Relaxed structures from a DFT study of Al(Me-amd)(CH3) adsorbed on Cu(111)

They can include metastable forms and reference structures, such as a clean host or a free molecule. Learned potentials proposed many of the starting structures, and made any amorphous part.

A slab (AlC5Cu64H12N2), relaxed in rev-vdW-DF2 with the first 32 atoms held:
84
Lattice="10.2041 0 0 -5.102 8.837 0 0 0 25" pbc="T T F"
Cu 1.276 0.736 6
Cu 3.826 0.736 6
Cu 6.378 0.736 6
Cu 8.929 0.736 6
Cu 0 2.946 6
Cu 2.551 2.946 6
Cu 5.102 2.946 6
Cu 7.653 2.946 6
Cu -1.276 5.155 6
Cu 1.275 5.155 6
Cu 3.826 5.155 6
Cu 6.378 5.155 6
Cu -2.551 7.364 6
Cu 0 7.364 6
Cu 2.551 7.364 6
Cu 5.102 7.364 6
Cu 0 0 8.083
Cu 2.551 0 8.083
Cu 5.102 0 8.083
Cu 7.653 0 8.083
Cu -1.276 2.209 8.083
Cu 1.275 2.209 8.083
Cu 3.826 2.209 8.083
Cu 6.378 2.209 8.083
Cu -2.551 4.418 8.083
Cu 0 4.418 8.083
Cu 2.551 4.418 8.083
Cu 5.102 4.418 8.083
Cu -3.827 6.628 8.083
Cu -1.276 6.628 8.083
Cu 1.276 6.628 8.083
Cu 3.826 6.628 8.083
Cu 2.517 1.496 10.148
Cu 7.623 1.496 10.133
Cu 1.244 3.705 10.146
Cu -2.584 5.911 10.149
Cu -0.031 5.909 10.144
Cu 5.064 5.91 10.148
Cu -0.042 1.49 10.157
Cu 5.073 1.49 10.151
Cu -1.319 3.697 10.158
Cu 3.796 3.702 10.157
Cu 6.348 3.696 10.158
Cu 2.516 5.916 10.158
Cu -3.861 8.119 10.151
Cu -1.307 8.121 10.152
Cu 1.241 8.122 10.152
Cu 3.788 8.124 10.155
Cu 1.238 0.762 12.199
Cu 3.786 0.76 12.207
Cu 6.348 0.766 12.22
Cu 8.869 0.764 12.246
Cu -0.032 2.977 12.196
Cu 2.509 2.971 12.22
Cu 5.057 2.968 12.23
Cu -1.314 5.181 12.203
Cu 1.232 5.181 12.222
Cu 3.784 5.181 12.222
Cu 6.332 5.182 12.197
Cu -2.592 7.387 12.217
Cu -0.044 7.384 12.21
Cu 2.509 7.39 12.232
Cu 5.059 7.388 12.208
Cu 7.604 2.958 12.256
Al 7.386 1.306 14.478
H 1.053 0.862 14.956
H 6.439 4.538 15.016
H -2.107 5.169 15.027
H 5.081 8.295 15.112
N 9.184 1.279 15.225
N 7.886 3.053 15.177
H 0.613 3.78 15.248
H 5.015 0.682 15.333
H 0.965 8.09 15.351
C 6.038 0.336 15.55
C 0.157 0.478 15.48
C -1.112 2.581 15.526
C 7.435 4.398 15.461
C -0.001 3.405 16.089
H 7.35 4.58 16.548
H 0.386 0.418 16.559
H 6.246 0.502 16.621
H -0.38 4.273 16.641
H 0.652 2.81 16.741

A slab (AlC5Cu64H12N2), relaxed in rev-vdW-DF2 with the first 32 atoms held:
84
Lattice="10.2041 0 0 -5.102 8.837 0 0 0 25" pbc="T T F"
Cu 1.276 0.736 6
Cu 3.826 0.736 6
Cu 6.378 0.736 6
Cu 8.929 0.736 6
Cu 0 2.946 6
Cu 2.551 2.946 6
Cu 5.102 2.946 6
Cu 7.653 2.946 6
Cu -1.276 5.155 6
Cu 1.275 5.155 6
Cu 3.826 5.155 6
Cu 6.378 5.155 6
Cu -2.551 7.364 6
Cu 0 7.364 6
Cu 2.551 7.364 6
Cu 5.102 7.364 6
Cu 0 0 8.083
Cu 2.551 0 8.083
Cu 5.102 0 8.083
Cu 7.653 0 8.083
Cu -1.276 2.209 8.083
Cu 1.275 2.209 8.083
Cu 3.826 2.209 8.083
Cu 6.378 2.209 8.083
Cu -2.551 4.418 8.083
Cu 0 4.418 8.083
Cu 2.551 4.418 8.083
Cu 5.102 4.418 8.083
Cu -3.827 6.628 8.083
Cu -1.276 6.628 8.083
Cu 1.276 6.628 8.083
Cu 3.826 6.628 8.083
Cu 2.518 1.496 10.148
Cu 7.624 1.495 10.133
Cu 1.245 3.705 10.146
Cu -2.584 5.91 10.149
Cu -0.031 5.909 10.144
Cu 5.065 5.91 10.148
Cu -0.041 1.49 10.156
Cu 5.074 1.491 10.152
Cu -1.317 3.697 10.158
Cu 3.797 3.702 10.158
Cu 6.348 3.696 10.158
Cu 2.517 5.916 10.158
Cu -3.86 8.119 10.151
Cu -1.306 8.121 10.152
Cu 1.242 8.123 10.152
Cu 3.789 8.124 10.155
Cu 1.239 0.762 12.199
Cu 3.787 0.76 12.207
Cu 6.35 0.766 12.222
Cu 8.872 0.764 12.246
Cu -0.03 2.977 12.196
Cu 2.511 2.971 12.22
Cu 5.06 2.969 12.232
Cu -1.313 5.181 12.202
Cu 1.233 5.181 12.223
Cu 3.785 5.18 12.223
Cu 6.334 5.181 12.199
Cu -2.59 7.387 12.217
Cu -0.043 7.384 12.21
Cu 2.511 7.389 12.232
Cu 5.061 7.386 12.207
Cu 7.607 2.957 12.254
Al 7.397 1.32 14.478
H 1.053 0.733 14.981
H 6.571 4.578 15.046
H -1.952 5.144 15.012
H 5.028 8.203 15.082
N 9.195 1.219 15.217
N 7.963 3.039 15.192
H 5.009 0.767 15.336
H 0.746 3.612 15.271
H 0.912 8.143 15.346
C 0.133 0.371 15.477
C 6.021 0.389 15.548
C -1.053 2.521 15.532
C 7.571 4.404 15.47
C 0.09 3.293 16.103
H 0.336 0.277 16.559
H 6.237 0.544 16.619
H -0.25 4.194 16.628
H 7.519 4.602 16.556
H 0.692 2.676 16.783

A slab (AlC5Cu64H12N2), relaxed in rev-vdW-DF2 with the first 32 atoms held:
84
Lattice="10.2041 0 0 -5.102 8.837 0 0 0 25" pbc="T T F"
Cu 1.276 0.736 6
Cu 3.826 0.736 6
Cu 6.378 0.736 6
Cu 8.929 0.736 6
Cu 0 2.946 6
Cu 2.551 2.946 6
Cu 5.102 2.946 6
Cu 7.653 2.946 6
Cu -1.276 5.155 6
Cu 1.275 5.155 6
Cu 3.826 5.155 6
Cu 6.378 5.155 6
Cu -2.551 7.364 6
Cu 0 7.364 6
Cu 2.551 7.364 6
Cu 5.102 7.364 6
Cu 0 0 8.083
Cu 2.551 0 8.083
Cu 5.102 0 8.083
Cu 7.653 0 8.083
Cu -1.276 2.209 8.083
Cu 1.275 2.209 8.083
Cu 3.826 2.209 8.083
Cu 6.378 2.209 8.083
Cu -2.551 4.418 8.083
Cu 0 4.418 8.083
Cu 2.551 4.418 8.083
Cu 5.102 4.418 8.083
Cu -3.827 6.628 8.083
Cu -1.276 6.628 8.083
Cu 1.276 6.628 8.083
Cu 3.826 6.628 8.083
Cu 2.517 1.497 10.148
Cu 7.623 1.496 10.133
Cu 1.244 3.705 10.146
Cu -2.584 5.911 10.149
Cu -0.031 5.909 10.143
Cu 5.064 5.91 10.148
Cu -0.042 1.49 10.157
Cu 5.073 1.491 10.151
Cu -1.318 3.698 10.158
Cu 3.796 3.702 10.158
Cu 6.348 3.697 10.158
Cu 2.517 5.916 10.158
Cu -3.86 8.119 10.151
Cu -1.307 8.121 10.152
Cu 1.241 8.123 10.152
Cu 3.788 8.124 10.156
Cu 1.238 0.762 12.199
Cu 3.786 0.76 12.207
Cu 6.348 0.767 12.221
Cu 8.87 0.765 12.248
Cu -0.031 2.977 12.197
Cu 2.51 2.971 12.22
Cu 5.059 2.969 12.232
Cu -1.313 5.181 12.202
Cu 1.232 5.182 12.223
Cu 3.784 5.18 12.223
Cu 6.332 5.182 12.199
Cu -2.591 7.387 12.217
Cu -0.043 7.384 12.21
Cu 2.509 7.389 12.232
Cu 5.059 7.387 12.207
Cu 7.605 2.958 12.253
Al 7.374 1.338 14.478
H 1.023 0.715 14.968
H 6.572 4.615 15.024
H -1.942 5.157 15.025
H 4.979 8.205 15.113
N 9.174 1.236 15.218
N 7.941 3.057 15.19
H 4.984 0.783 15.328
H 0.528 3.905 15.284
H 0.89 8.161 15.351
C 0.104 0.378 15.483
C 5.996 0.407 15.547
C -1.074 2.538 15.531
C 7.561 4.424 15.466
C 0.053 3.332 16.103
H 0.319 0.304 16.564
H 6.205 0.57 16.619
H 0.817 2.69 16.556
H 7.493 4.619 16.552
H -0.306 4.056 16.846

A slab (AlC5Cu64H12N2), relaxed in rev-vdW-DF2 with the first 32 atoms held:
84
Lattice="10.2041 0 0 -5.102 8.837 0 0 0 25" pbc="T T F"
Cu 1.276 0.736 6
Cu 3.826 0.736 6
Cu 6.378 0.736 6
Cu 8.929 0.736 6
Cu 0 2.946 6
Cu 2.551 2.946 6
Cu 5.102 2.946 6
Cu 7.653 2.946 6
Cu -1.276 5.155 6
Cu 1.275 5.155 6
Cu 3.826 5.155 6
Cu 6.378 5.155 6
Cu -2.551 7.364 6
Cu 0 7.364 6
Cu 2.551 7.364 6
Cu 5.102 7.364 6
Cu 0 0 8.083
Cu 2.551 0 8.083
Cu 5.102 0 8.083
Cu 7.653 0 8.083
Cu -1.276 2.209 8.083
Cu 1.275 2.209 8.083
Cu 3.826 2.209 8.083
Cu 6.378 2.209 8.083
Cu -2.551 4.418 8.083
Cu 0 4.418 8.083
Cu 2.551 4.418 8.083
Cu 5.102 4.418 8.083
Cu -3.827 6.628 8.083
Cu -1.276 6.628 8.083
Cu 1.276 6.628 8.083
Cu 3.826 6.628 8.083
Cu 2.518 1.496 10.148
Cu 7.623 1.496 10.133
Cu 1.244 3.705 10.146
Cu -2.584 5.911 10.149
Cu -0.031 5.909 10.144
Cu 5.064 5.91 10.148
Cu -0.041 1.49 10.156
Cu 5.074 1.49 10.151
Cu -1.318 3.697 10.159
Cu 3.796 3.702 10.156
Cu 6.348 3.696 10.159
Cu 2.517 5.916 10.158
Cu -3.86 8.119 10.151
Cu -1.307 8.121 10.153
Cu 1.242 8.122 10.153
Cu 3.789 8.124 10.155
Cu 1.239 0.761 12.198
Cu 3.788 0.76 12.208
Cu 6.349 0.767 12.222
Cu 8.87 0.764 12.243
Cu -0.031 2.977 12.196
Cu 2.51 2.971 12.219
Cu 5.058 2.968 12.229
Cu -1.313 5.181 12.203
Cu 1.233 5.182 12.223
Cu 3.784 5.181 12.222
Cu 6.333 5.183 12.197
Cu -2.591 7.387 12.218
Cu -0.043 7.384 12.21
Cu 2.511 7.39 12.233
Cu 5.059 7.388 12.209
Cu 7.606 2.958 12.257
Al 7.416 1.297 14.477
H 1.09 0.936 14.946
H 6.388 4.515 15.004
H -2.17 5.177 15.044
H 5.14 8.357 15.138
N 9.216 1.325 15.224
N 7.863 3.057 15.174
H 5.072 0.584 15.337
H 0.361 4.12 15.289
H 1.077 8.036 15.363
C 0.204 0.549 15.485
C -1.121 2.622 15.526
C 7.381 4.39 15.461
C 6.108 0.281 15.554
C -0.055 3.495 16.101
H 0.764 2.909 16.533
H 7.279 4.562 16.548
H 0.442 0.512 16.562
H 6.308 0.462 16.625
H -0.463 4.173 16.863

A slab (AlC5Cu64H12N2), relaxed in rev-vdW-DF2 with the first 32 atoms held:
84
Lattice="10.2041 0 0 -5.102 8.837 0 0 0 25" pbc="T T F"
Cu 1.276 0.736 6
Cu 3.826 0.736 6
Cu 6.378 0.736 6
Cu 8.929 0.736 6
Cu 0 2.946 6
Cu 2.551 2.946 6
Cu 5.102 2.946 6
Cu 7.653 2.946 6
Cu -1.276 5.155 6
Cu 1.275 5.155 6
Cu 3.826 5.155 6
Cu 6.378 5.155 6
Cu -2.551 7.364 6
Cu 0 7.364 6
Cu 2.551 7.364 6
Cu 5.102 7.364 6
Cu 0 0 8.083
Cu 2.551 0 8.083
Cu 5.102 0 8.083
Cu 7.653 0 8.083
Cu -1.276 2.209 8.083
Cu 1.275 2.209 8.083
Cu 3.826 2.209 8.083
Cu 6.378 2.209 8.083
Cu -2.551 4.418 8.083
Cu 0 4.418 8.083
Cu 2.551 4.418 8.083
Cu 5.102 4.418 8.083
Cu -3.827 6.628 8.083
Cu -1.276 6.628 8.083
Cu 1.276 6.628 8.083
Cu 3.826 6.628 8.083
Cu 2.516 1.495 10.146
Cu 7.618 1.496 10.141
Cu 1.243 3.701 10.143
Cu 3.792 3.703 10.147
Cu -0.035 5.908 10.145
Cu -1.312 8.121 10.146
Cu 3.795 8.117 10.138
Cu -0.041 1.491 10.157
Cu 5.08 1.488 10.161
Cu -1.31 3.7 10.156
Cu 6.347 3.704 10.155
Cu -2.584 5.911 10.157
Cu 2.516 5.923 10.161
Cu 5.07 5.913 10.155
Cu -3.862 8.122 10.158
Cu 1.246 8.122 10.153
Cu 1.237 0.764 12.212
Cu 3.783 0.758 12.198
Cu 8.876 0.756 12.216
Cu -0.038 2.975 12.213
Cu 2.509 2.972 12.212
Cu 5.061 2.977 12.205
Cu 7.614 2.968 12.223
Cu -1.316 5.178 12.227
Cu 1.23 5.178 12.2
Cu 3.789 5.179 12.207
Cu 6.339 5.18 12.223
Cu -2.592 7.388 12.223
Cu -0.049 7.383 12.19
Cu 5.058 7.392 12.228
Cu 6.35 0.76 12.259
Cu 2.519 7.402 12.253
Al 7.9 0.164 14.478
H 4.107 1.167 15.016
H 5.387 2.394 15.044
H 1.543 5.3 14.991
H 3.276 5.673 15.084
N 6.108 0.449 15.186
N 2.06 7.356 15.209
H -0.715 2.032 15.329
H -0.801 6.78 15.293
H 0.113 0.463 15.365
C 5.08 1.427 15.47
C 2.289 5.954 15.479
C 0.923 7.992 15.526
C 9.353 0.962 15.553
C -0.28 7.323 16.103
H -0.982 8.045 16.536
H 9.107 0.857 16.624
H 4.934 1.565 16.556
H 2.281 5.74 16.563
H 0.003 6.584 16.866
